Relaxed surfaces of Cu2CdO4 (I41/a)

Miller indices refer to the conventional cell with roughly a = 5.7 Å, c = 9.4 Å. A slab's termination, or an adsorbate's site, needn't be the most stable one. Unless it was free, the lattice is the bulk crystal's, which may come from another functional.

A (211) slab (12 Cd, 24 Cu and 48 O atoms), relaxed in r2SCAN:
84
Lattice="6.1505 0 0 2.8927 19.897 0 0 0 21.6955" pbc="T T F"
O 1.715 1.324 7.481
O 5.503 1.873 7.631
Cu 0.308 0.279 7.772
O 1.97 6.175 8.022
O 3.201 12.498 7.978
O 5.72 18.573 8.019
Cu 0.86 2.814 8.101
O 7.328 8.77 8.079
O 6.517 15.988 8.204
Cd 3.932 4.861 8.316
O 4.331 7.006 8.284
Cu 2.718 7.842 8.286
Cu 7.265 17.645 8.304
O 6.151 4.399 8.4
Cu 5.818 7.953 8.414
O 5.542 11.052 8.419
Cd 2.216 14.471 8.35
Cu 4.216 17.737 8.421
Cu 4.951 12.744 8.463
O 4.492 14.507 8.489
O 2.692 16.755 8.53
O 8.057 19.279 8.605
Cd 3.521 0.98 8.705
O 3.438 9.439 8.654
Cd 1.715 10.973 8.731
O 2.448 3.277 8.881
O 6.655 13.1 9.117
Cu 1.009 5.573 9.455
Cu 5.48 15.497 9.637
O 5.883 8.007 10.226
Cd 4.727 10.147 10.339
O 4.252 17.997 10.269
O 4.612 1.721 10.623
O 3.917 4.36 10.576
O 1.991 6.612 10.629
Cd 0.274 0.172 10.719
Cu 2.375 3.41 10.742
Cu 5.447 3.371 10.742
O 2.62 0.173 10.837
Cu 1.446 8.345 10.848
O 2.78 11.696 10.766
O 8.201 14.28 10.795
Cu 5.968 18.294 10.848
O 0.842 2.411 10.901
O 6.263 4.994 10.929
O 6.423 16.518 10.858
Cu 3.596 13.319 10.953
Cu 6.668 13.28 10.953
Cd 2.619 16.519 10.977
O 7.052 10.079 11.067
O 5.126 12.331 11.12
O 4.431 14.97 11.072
Cd 4.316 6.544 11.356
O 7.684 18.59 11.426
O 3.16 8.684 11.469
Cu 3.563 1.193 12.058
Cu 1.884 11.118 12.24
O 2.389 3.591 12.578
O 6.596 13.414 12.814
Cd 1.178 5.717 12.964
O 5.605 7.252 13.041
Cd 5.523 15.711 12.99
O 3.879 17.308 13.09
O 4.551 2.184 13.206
Cu 4.093 3.947 13.232
O 3.093 19.833 13.166
Cd 0.677 2.219 13.345
O 3.501 5.639 13.277
Cu 3.225 8.738 13.281
O 2.892 12.292 13.295
Cu 7.72 18.851 13.274
Cu 6.325 8.848 13.409
O 4.712 9.685 13.412
Cd 5.111 11.83 13.38
Cu 4.671 18.943 13.392
O 2.526 0.703 13.491
O 1.715 7.92 13.616
Cu 2.033 13.877 13.594
O 5.842 4.192 13.718
O 7.073 10.515 13.673
O 6.216 18.014 13.677
Cu 2.585 16.411 13.923
O 3.54 14.818 14.065
O 7.328 15.366 14.214

A (211) slab with H added as an adsorbate (12 Cd, 24 Cu, 1 H and 48 O atoms), relaxed in r2SCAN with the first 49 atoms held:
85
Lattice="6.1505 0 0 2.8927 19.897 0 0 0 21.6955" pbc="T T F"
O 1.715 1.324 6.231
O 5.503 1.873 6.381
Cu 0.308 0.279 6.522
O 3.201 12.498 6.728
O 1.97 6.175 6.772
O 7.328 8.77 6.829
O 5.72 18.573 6.769
Cu 0.86 2.814 6.851
O 4.331 7.006 7.034
Cu 2.718 7.842 7.036
O 6.517 15.988 6.954
O 6.151 4.399 7.15
Cd 3.932 4.861 7.066
Cd 2.216 14.471 7.1
Cu 7.265 17.645 7.054
Cu 5.818 7.953 7.164
O 5.542 11.052 7.169
Cu 4.951 12.744 7.213
O 4.492 14.507 7.239
Cu 4.216 17.737 7.171
O 2.692 16.755 7.28
O 3.438 9.439 7.404
O 8.057 19.279 7.355
Cd 3.521 0.98 7.455
Cd 1.715 10.973 7.481
O 2.448 3.277 7.631
O 6.655 13.1 7.867
Cu 1.009 5.573 8.205
Cu 5.48 15.497 8.387
O 5.883 8.007 8.976
O 4.252 17.997 9.019
Cd 4.727 10.147 9.089
O 3.917 4.36 9.326
O 4.612 1.721 9.373
O 1.991 6.612 9.379
Cd 0.274 0.172 9.469
Cu 2.375 3.41 9.492
Cu 5.447 3.371 9.492
O 2.78 11.696 9.516
O 8.201 14.28 9.545
O 2.62 0.173 9.587
Cu 1.446 8.345 9.598
O 6.423 16.518 9.608
Cu 5.968 18.294 9.598
O 6.263 4.994 9.679
Cu 3.596 13.319 9.703
Cu 6.668 13.28 9.703
O 7.052 10.079 9.817
O 4.431 14.97 9.822
O 0.841 2.413 9.646
Cd 2.619 16.519 9.727
O 5.126 12.331 9.871
Cd 4.317 6.566 10.039
O 3.165 8.678 10.205
O 7.684 18.591 10.174
Cu 3.57 1.177 10.807
Cu 1.88 11.117 10.989
O 2.402 3.568 11.33
O 6.595 13.415 11.565
Cd 1.109 5.718 11.689
Cd 5.529 15.702 11.742
O 3.885 17.294 11.837
O 4.578 2.145 11.948
O 5.512 7.255 11.853
O 3.105 19.815 11.917
Cu 4.115 3.88 12
Cu 3.186 8.789 12.019
O 2.886 12.286 12.05
Cu 7.73 18.833 12.027
Cd 0.712 2.198 12.103
O 3.534 5.611 12.133
Cd 5.11 11.843 12.135
Cu 4.682 18.923 12.14
O 2.547 0.675 12.246
Cu 6.291 8.847 12.156
O 4.688 9.707 12.19
O 1.689 7.914 12.308
Cu 2.033 13.872 12.349
O 7.07 10.501 12.419
O 6.225 17.993 12.427
O 5.844 4.155 12.511
H 4.217 6.17 12.562
Cu 2.589 16.404 12.676
O 3.543 14.807 12.819
O 7.332 15.361 12.973

A (211) slab with H added as an adsorbate (12 Cd, 24 Cu, 1 H and 48 O atoms), relaxed in r2SCAN with the first 49 atoms held:
85
Lattice="6.1505 0 0 2.8927 19.897 0 0 0 21.6955" pbc="T T F"
O 1.715 1.324 6.231
O 5.503 1.873 6.381
Cu 0.308 0.279 6.522
O 3.201 12.498 6.728
O 1.97 6.175 6.772
O 7.328 8.77 6.829
O 5.72 18.573 6.769
Cu 0.86 2.814 6.851
O 4.331 7.006 7.034
Cu 2.718 7.842 7.036
O 6.517 15.988 6.954
O 6.151 4.399 7.15
Cd 3.932 4.861 7.066
Cd 2.216 14.471 7.1
Cu 7.265 17.645 7.054
Cu 5.818 7.953 7.164
O 5.542 11.052 7.169
Cu 4.951 12.744 7.213
O 4.492 14.507 7.239
Cu 4.216 17.737 7.171
O 2.692 16.755 7.28
O 3.438 9.439 7.404
O 8.057 19.279 7.355
Cd 3.521 0.98 7.455
Cd 1.715 10.973 7.481
O 2.448 3.277 7.631
O 6.655 13.1 7.867
Cu 1.009 5.573 8.205
Cu 5.48 15.497 8.387
O 5.883 8.007 8.976
O 4.252 17.997 9.019
Cd 4.727 10.147 9.089
O 3.917 4.36 9.326
O 4.612 1.721 9.373
O 1.991 6.612 9.379
Cd 0.274 0.172 9.469
Cu 2.375 3.41 9.492
Cu 5.447 3.371 9.492
O 2.78 11.696 9.516
O 8.201 14.28 9.545
O 2.62 0.173 9.587
Cu 1.446 8.345 9.598
O 6.423 16.518 9.608
Cu 5.968 18.294 9.598
O 6.263 4.994 9.679
Cu 3.596 13.319 9.703
Cu 6.668 13.28 9.703
O 7.052 10.079 9.817
O 4.431 14.97 9.822
O 0.84 2.414 9.655
Cd 2.618 16.521 9.726
O 5.127 12.332 9.869
Cd 4.329 6.551 10.17
O 3.16 8.676 10.226
O 7.681 18.597 10.173
Cu 3.593 1.182 10.809
Cu 1.884 11.13 10.99
O 2.344 3.533 11.329
Cd 1.257 5.829 11.603
O 6.598 13.433 11.563
Cd 5.532 15.697 11.746
O 5.653 7.269 11.8
O 3.896 17.292 11.833
O 4.599 2.221 11.924
O 3.11 19.798 11.929
Cd 0.698 2.13 12.049
Cu 3.992 3.952 11.99
Cu 3.246 8.794 12.033
O 2.896 12.303 12.04
Cu 7.736 18.805 12.04
O 3.422 5.637 12.075
O 4.743 9.717 12.12
Cd 5.114 11.863 12.134
Cu 4.697 18.916 12.142
O 2.574 0.669 12.247
Cu 6.355 8.881 12.158
O 1.749 7.989 12.426
O 7.078 10.553 12.433
Cu 2.038 13.884 12.351
O 6.228 17.973 12.44
O 5.734 4.328 12.622
Cu 2.595 16.415 12.679
O 3.548 14.814 12.825
O 7.339 15.371 12.981
H 5.582 4.912 13.378
